Relaxed surfaces of BYO3 (R-3c)

Miller indices refer to the conventional cell with roughly a = 5.0 Å, c = 16.7 Å. A slab's termination, or an adsorbate's site, needn't be the most stable one. Unless it was free, the lattice is the bulk crystal's, which may come from another functional.

A (10-14) slab (8 B, 24 O and 8 Y atoms), relaxed in r2SCAN:
40
Lattice="4.975 0 0 0 7.9828 0 0 0 25.9326" pbc="T T F"
O 0.972 2.122 7.797
O 4.003 6.113 7.797
O 3.665 2.723 8.347
O 1.31 6.714 8.347
Y 2.46 0.727 8.525
B 0.063 2.856 8.479
Y 2.515 4.719 8.525
B 4.912 6.848 8.479
O 0.538 3.852 9.353
O 4.437 7.844 9.353
O 1.904 1.079 10.632
O 3.071 5.07 10.632
Y 4.97 0.117 11.506
B 2.494 2.016 11.46
O 3.862 2.11 11.525
Y 0.005 4.108 11.506
B 2.481 6.007 11.46
O 1.113 6.101 11.525
O 1.706 2.809 12.26
O 3.269 6.8 12.26
O 0.782 0.292 13.672
O 4.193 4.283 13.672
O 3.601 0.991 14.408
Y 2.492 2.984 14.426
O 1.374 4.982 14.408
Y 2.483 6.975 14.426
B 4.969 1.085 14.473
B 0.006 5.076 14.473
O 0.583 2.022 15.301
O 4.392 6.013 15.301
O 3.026 3.24 16.58
O 1.949 7.231 16.58
Y 0.028 2.373 17.408
Y 4.947 6.365 17.408
B 2.424 0.244 17.453
B 2.551 4.235 17.453
O 3.798 0.378 17.585
O 1.177 4.369 17.585
O 1.515 0.979 18.136
O 3.46 4.97 18.136

A (10-10) slab (16 B, 48 O and 16 Y atoms), relaxed in r2SCAN with the first 36 atoms held:
80
Lattice="4.975 0 0 0 16.6289 0 0 0 25.8383" pbc="T T F"
Y 0 0 10.765
B 0 4.157 10.765
O 3.597 4.157 10.765
Y 0 8.314 10.765
B 0 12.472 10.765
O 1.378 12.472 10.765
O 1.798 1.386 11.007
O 3.177 9.7 11.007
O 0.689 4.157 11.958
O 4.286 12.472 11.958
B 2.488 1.386 12.201
O 3.866 1.386 12.201
Y 2.488 5.543 12.201
O 1.109 9.7 12.201
B 2.488 9.7 12.201
Y 2.488 13.857 12.201
O 4.286 6.929 12.444
O 0.689 15.243 12.444
O 1.798 1.386 13.395
O 3.177 9.7 13.395
Y 0 2.771 13.637
B 0 6.929 13.637
O 1.378 6.929 13.637
Y 0 11.086 13.637
B 0 15.243 13.637
O 3.597 15.243 13.637
O 3.177 4.157 13.88
O 1.798 12.472 13.88
O 4.286 6.929 14.831
O 0.689 15.243 14.831
Y 2.488 0 15.073
O 1.109 4.157 15.073
B 2.488 4.157 15.073
Y 2.488 8.314 15.073
B 2.488 12.472 15.073
O 3.866 12.472 15.073
O 1.149 2.192 7.683
O 4.026 3.364 7.748
O 3.826 10.507 7.683
O 0.949 11.678 7.748
B 4.86 2.278 8.105
Y 4.907 5.363 8.07
O 2.041 6.056 8.095
B 0.115 10.592 8.105
Y 0.068 13.677 8.07
O 2.934 14.371 8.095
O 4.324 1.407 9.071
O 0.651 9.721 9.071
B 2.53 6.633 9.239
B 2.445 14.947 9.239
Y 2.482 2.702 9.272
O 3.909 6.884 9.295
Y 2.493 11.016 9.272
O 1.066 15.198 9.295
O 0.761 4.192 9.644
O 4.214 12.506 9.644
O 1.78 6.882 10.379
O 3.195 15.197 10.379
O 4.267 1.432 15.459
O 0.708 9.747 15.459
O 3.248 4.123 16.195
O 1.727 12.437 16.195
O 1.421 1.43 16.544
O 3.554 9.745 16.544
B 0.043 1.682 16.6
Y 4.969 5.613 16.566
B 4.932 9.996 16.6
Y 0.006 13.927 16.566
O 1.836 6.908 16.767
O 3.139 15.222 16.767
O 4.528 2.258 17.744
B 2.373 6.037 17.733
O 0.447 10.573 17.744
B 2.602 14.351 17.733
Y 2.42 2.952 17.768
Y 2.555 11.266 17.768
O 1.538 4.951 18.091
O 3.437 13.265 18.091
O 3.637 6.122 18.155
O 1.338 14.437 18.155

A (11-26) slab (12 B, 36 O and 12 Y atoms), relaxed in r2SCAN with the first 26 atoms held:
60
Lattice="7.9828 0 0 -3.1005 8.0399 0 0 0 28.4588" pbc="T T F"
O 3.778 1.197 11.865
O 1.536 7.009 11.865
B 0.677 7.957 12.378
B 4.668 7.957 12.378
O 6.91 0.866 12.891
O 4.668 6.678 12.891
O 5.527 3.671 13.204
Y -1.319 5.648 13.304
Y 2.673 5.648 13.304
O -0.182 7.626 13.404
O 1.536 2.392 13.717
O 0.677 4.619 13.717
B 0.677 3.34 14.229
B 4.668 3.34 14.229
O 4.668 2.06 14.742
O 3.809 4.288 14.742
O 2.427 7.093 15.055
Y 2.673 1.031 15.155
Y 6.664 1.031 15.155
O -0.182 3.008 15.255
O 0.677 0.001 15.568
O -1.565 5.814 15.568
B -2.423 6.762 16.081
B 1.568 6.762 16.081
O 1.568 5.482 16.593
O 0.709 7.71 16.593
O 0.049 4.945 9.135
O -0.274 7.737 9.158
B 3.521 0.924 9.343
O 4.904 0.765 9.494
O 2.831 2.064 9.498
O 3.75 6.02 9.617
Y 1.559 6.528 9.749
Y -1.993 6.521 9.798
B -0.299 4.45 10.344
O 5.023 4.2 10.35
B 3.827 4.829 10.374
O -0.253 3.152 10.784
O 2.739 4.507 11.193
O -0.726 5.478 11.218
O 0.628 0.18 11.287
Y 5.67 2.238 11.267
Y 1.77 2.279 11.334
Y 3.576 4.4 17.125
O 6.072 1.201 17.241
Y -0.325 4.441 17.192
O 4.717 6.5 17.172
O 2.606 2.172 17.266
O 5.599 3.527 17.674
B 1.519 1.85 18.084
B 5.645 2.23 18.115
O 0.323 2.479 18.108
Y 3.786 0.151 18.71
Y 7.339 0.158 18.661
O 1.595 0.66 18.842
O 2.515 4.616 18.961
O 0.441 5.914 18.964
B 1.824 5.756 19.116
O 5.296 1.734 19.324
O 2.519 6.982 19.301

A (11-26) slab (18 B, 54 O and 18 Y atoms), relaxed in r2SCAN with the first 28 atoms held:
90
Lattice="7.9828 0 0 -3.1005 8.0399 0 0 0 34.0124" pbc="T T F"
O 4.668 2.06 14.742
O 3.809 4.288 14.742
O 2.427 7.093 15.055
Y 2.673 1.031 15.155
Y 6.664 1.031 15.155
O -0.182 3.008 15.255
O 0.677 0.001 15.568
O -1.565 5.814 15.568
B -2.423 6.762 16.081
B 1.568 6.762 16.081
O 1.568 5.482 16.593
O 0.709 7.71 16.593
O 2.427 2.475 16.906
Y -0.428 4.453 17.006
Y 3.564 4.453 17.006
O 4.7 6.43 17.106
O 6.418 1.196 17.419
O 5.559 3.423 17.419
B 1.568 2.144 17.932
B 5.559 2.144 17.932
O 1.568 0.865 18.445
O 0.709 3.092 18.445
O -0.674 5.897 18.757
Y 0.463 7.875 18.857
Y 4.455 7.875 18.857
O 4.7 1.813 18.958
O 3.318 4.618 19.27
O 2.459 6.845 19.27
O -0.054 4.952 9.164
O -0.289 7.737 9.203
B 3.502 0.903 9.43
O 4.876 0.734 9.635
O 2.861 2.067 9.61
O 3.689 6.056 9.629
Y -2.016 6.49 9.815
Y 1.488 6.51 9.925
O 4.98 4.256 10.389
B -0.344 4.464 10.392
B 3.778 4.879 10.389
O -0.321 3.172 10.836
O 0.636 0.21 11.185
O 2.668 4.563 11.196
Y 5.59 2.224 11.271
O -0.656 5.531 11.277
Y 1.699 2.286 11.378
O 1.588 7.163 12.033
O 3.684 1.298 12.159
B 4.657 7.966 12.244
B 0.64 8.03 12.553
O 4.659 6.656 12.72
O 6.948 0.896 12.78
O 5.454 3.633 13.14
Y 2.665 5.648 13.31
Y -1.364 5.581 13.373
O -0.248 7.557 13.492
O 1.546 2.408 13.706
O 0.688 4.618 13.726
B 0.686 3.337 14.23
B 4.646 3.318 14.202
B -1.542 5.569 19.783
B 2.481 5.587 19.81
O -1.543 4.288 20.287
O -2.402 6.498 20.307
O 7.375 1.348 20.52
Y 0.508 3.325 20.64
Y 4.462 3.258 20.703
O 1.673 5.273 20.872
O 0.179 8.01 21.232
O 2.469 2.25 21.292
B 6.487 0.876 21.46
B 2.47 0.94 21.768
O 3.444 7.608 21.853
O 5.54 1.742 21.979
Y 5.429 6.619 22.634
O -0.199 3.375 22.735
Y 1.537 6.682 22.742
O 1.609 0.656 22.828
O 4.46 4.342 22.817
O -0.534 5.734 23.176
B 3.349 4.027 23.623
B -0.512 4.442 23.62
O 2.147 4.65 23.623
Y 5.639 2.395 24.087
Y 1.161 2.415 24.197
O 5.351 0.132 24.377
O 3.439 2.85 24.383
O 4.266 6.838 24.402
B 3.625 8.003 24.582
O 7.416 1.169 24.809
O -0.802 3.954 24.849

A (21-34) slab (14 B, 42 O and 14 Y atoms), relaxed in r2SCAN with the first 28 atoms held:
70
Lattice="6.243 0 0 -2.2784 12.5514 0 0 0 26.0779" pbc="T T F"
O 2.003 3.918 11.103
O 1.119 0.906 11.267
Y 3.121 1.972 11.523
B 2.552 5.11 11.523
Y 1.982 8.248 11.523
B 1.413 11.386 11.523
O 5.124 3.038 11.779
O 4.24 0.026 11.943
O -1.709 10.506 12.199
O 1.413 10.293 12.363
O 3.985 8.221 12.619
O 3.101 5.21 12.783
Y 0 0 13.039
B -0.57 3.138 13.039
Y -1.139 6.276 13.039
B -1.709 9.414 13.039
O 0.864 7.342 13.295
O -0.02 4.33 13.459
O 2.552 2.259 13.715
O 5.673 2.045 13.879
O -0.276 12.525 14.135
O -1.16 9.513 14.299
B 2.552 1.166 14.555
Y 1.982 4.304 14.555
B 1.413 7.442 14.555
Y 0.843 10.579 14.555
O 2.846 11.646 14.811
O 1.962 8.634 14.975
O 2.332 7.991 7.927
O 2.223 10.462 7.953
O 1.926 3.966 8.447
Y 3.139 6.063 8.54
B 2.506 9.217 8.47
B 3.073 3.245 8.786
O 4.25 3.987 8.793
O -1.113 6.81 8.799
Y 2.153 12.407 8.841
O 3.1 1.899 9.196
O -0.266 1.628 9.4
O -2.042 11.953 9.604
Y 0.012 3.827 9.84
O 3.096 9.221 9.797
B -0.517 6.928 9.999
B 0.451 0.693 10.079
Y -1.147 10.01 10.148
O 0.83 11.336 10.28
O 0.03 8.156 10.416
O 2.578 6.207 10.672
O -0.45 5.862 10.883
O 4.414 6.689 15.195
O 1.387 6.345 15.406
O 3.934 4.396 15.662
O 3.135 1.216 15.798
Y 5.111 2.542 15.93
B 3.514 11.859 15.999
B 4.481 5.623 16.079
Y 3.952 8.724 16.238
O 0.869 3.331 16.281
O 6.006 0.598 16.474
O 4.23 10.924 16.678
O 0.865 10.652 16.882
Y 1.812 0.145 17.237
O 5.078 5.742 17.279
O -0.286 8.564 17.285
B 0.891 9.306 17.292
Y 0.825 6.489 17.538
B 1.458 3.335 17.608
O 2.039 8.585 17.631
O 1.742 2.089 18.125
O 1.633 4.561 18.151

A (12-32) slab (14 B, 42 O and 14 Y atoms), relaxed in r2SCAN:
70
Lattice="7.9828 0 0 1.3187 9.3133 0 0 0 29.1431" pbc="T T F"
O 3.844 4.772 8.969
B 4.472 3.6 9.358
O 3.858 2.422 9.592
O 5.859 3.758 9.64
Y 5.705 5.994 9.717
O 3.964 7.336 9.688
O 7.733 6.999 9.969
O 6.804 0.135 10.151
Y 2.165 5.616 10.325
B 7.857 8.225 10.652
B 3.603 8.023 10.806
O 0.874 3.681 10.886
Y 6.791 2.162 10.985
Y 2.87 2.048 11.411
O 4.333 9.029 11.404
O 2.479 7.511 11.452
O 3.494 4.342 11.573
O 5.175 6.03 11.87
B 8.374 4.302 12.071
O 7.631 8.152 12.065
O 4.988 1.884 12.32
O 0.526 1.127 12.446
B 4.302 5.075 12.372
O 7.179 3.869 12.552
O 1.159 5.284 12.658
Y 5.648 7.971 13.007
Y 1.525 8.266 13.283
B 1.073 1.542 13.641
B 5.093 1.583 13.654
O 2.149 2.396 13.655
O 4.222 4.901 13.728
O 4.343 0.552 14.17
O 3.693 7.998 14.345
O 5.931 2.223 14.516
Y 2.21 4.437 14.572
Y 6.201 4.437 14.572
O 6.471 6.652 14.627
O 0.726 0.876 14.798
O 8.059 8.323 14.973
O 8.18 3.973 15.415
O 2.271 6.479 15.488
B 3.346 7.333 15.502
B 7.309 7.291 15.489
Y 2.894 0.608 15.86
Y 6.754 0.903 16.136
O 3.26 3.591 16.485
O 5.223 5.005 16.591
O 3.893 7.748 16.697
B 8.1 3.799 16.771
O 7.414 6.99 16.823
O 4.771 0.723 17.078
B 4.028 4.572 17.072
O 7.227 2.844 17.273
O 0.925 4.532 17.57
O 1.94 1.363 17.691
Y 1.55 6.826 17.732
O 1.405 9.158 17.739
Y 5.611 6.712 18.158
B 0.816 0.851 18.337
O 3.545 5.193 18.257
B 4.546 0.649 18.491
Y 2.254 3.259 18.818
O 5.598 8.74 18.993
O 4.669 1.875 19.174
Y 6.697 2.88 19.426
O 0.455 1.538 19.455
O 6.543 5.117 19.503
O 8.544 6.453 19.551
B 7.93 5.274 19.786
O 8.558 4.102 20.174

A (12-32) slab (22 B, 66 O and 22 Y atoms), relaxed in r2SCAN:
110
Lattice="7.9828 0 0 1.3187 9.3133 0 0 0 35.5355" pbc="T T F"
O 3.892 4.747 8.978
B 4.557 3.604 9.396
O 4.013 7.375 9.605
O 3.98 2.413 9.654
O 5.93 3.802 9.689
Y 5.739 6.043 9.692
O 7.681 7.093 9.826
O 6.785 0.203 10.166
Y 2.232 5.596 10.274
B 7.761 8.274 10.569
B 3.563 8.072 10.682
O 0.89 3.752 10.903
Y 6.786 2.183 11.054
O 2.367 7.593 11.209
Y 2.927 2.046 11.441
O 4.263 9.054 11.358
O 3.485 4.337 11.607
O 5.144 6.042 11.826
O 7.433 8.128 11.959
B 8.424 4.359 12.097
O 5.006 1.88 12.417
B 4.363 5.038 12.367
O 0.4 1.07 12.584
O 7.269 3.873 12.639
O 1.172 5.397 12.662
Y 5.495 7.967 13.024
Y 1.383 8.184 13.076
O 2.024 2.53 13.518
B 1.072 1.559 13.69
O 4.389 4.783 13.712
B 5.054 1.545 13.752
O 3.391 7.617 14.003
O 4.177 0.579 14.213
Y 2.324 4.496 14.516
O 6.496 6.615 14.544
O 5.943 2.117 14.63
Y 6.343 4.362 14.631
O 0.921 0.967 14.93
O 8.067 8.335 14.928
B 3.341 7.312 15.342
B 7.295 7.304 15.409
O 8.352 4.126 15.661
O 2.41 6.387 15.78
Y 2.99 0.903 16.106
Y 6.994 0.878 16.212
O 3.318 3.167 16.173
O 4.184 7.93 16.238
O 5.098 4.734 16.544
O 7.318 6.98 16.746
B 4.253 3.754 17.007
B 8.262 3.769 16.988
O 4.981 0.622 17.199
O 7.366 2.797 17.387
O 1.572 8.917 17.61
Y 1.319 6.656 17.768
Y 5.31 6.656 17.768
O 1.065 4.394 17.925
O 1.936 1.201 18.148
O 4.321 3.376 18.336
B 1.039 0.229 18.548
B 5.049 0.244 18.528
O 3.303 6.332 18.79
O 5.522 8.577 18.991
Y 2.307 3.12 19.323
O 6.436 5.381 19.298
O 5.983 0.831 19.363
Y 6.312 3.095 19.43
O 8.21 6.924 19.756
O 2.268 9.185 19.874
B 3.325 6.007 20.127
B 7.279 5.999 20.193
O 8.381 3.031 20.605
O 2.553 4.976 20.607
O 3.359 1.882 20.906
Y 4.277 8.95 20.904
O 4.124 6.696 20.992
Y 8.296 8.815 21.019
O 5.125 3.419 21.323
O 7.229 5.695 21.532
B 8.23 2.44 21.846
B 4.247 2.453 21.784
O 6.231 8.528 21.824
O 7.278 1.468 22.017
Y 1.254 5.128 22.459
Y 5.126 5.344 22.512
O 2.032 0.125 22.896
O 1.465 7.915 22.873
O 0.919 2.928 22.951
O 4.296 2.118 23.119
B 6.257 8.273 23.168
B 2.196 8.952 23.438
O 3.187 5.184 23.577
O 5.476 7.27 23.709
O 7.136 8.974 23.928
Y 6.375 1.952 24.094
O 6.357 4.257 24.177
O 8.253 5.718 24.327
Y 2.516 1.815 24.482
O 0.428 0.246 24.632
B 7.058 5.239 24.854
B 2.859 5.037 24.966
Y 8.388 7.715 25.261
O 2.516 3.795 25.37
O 2.939 6.218 25.71
O 3.372 0.196 25.847
Y 4.881 7.268 25.844
O 5.322 1.585 25.881
O 6.607 5.937 25.93
B 4.744 0.394 26.14
O 6.728 8.564 26.557
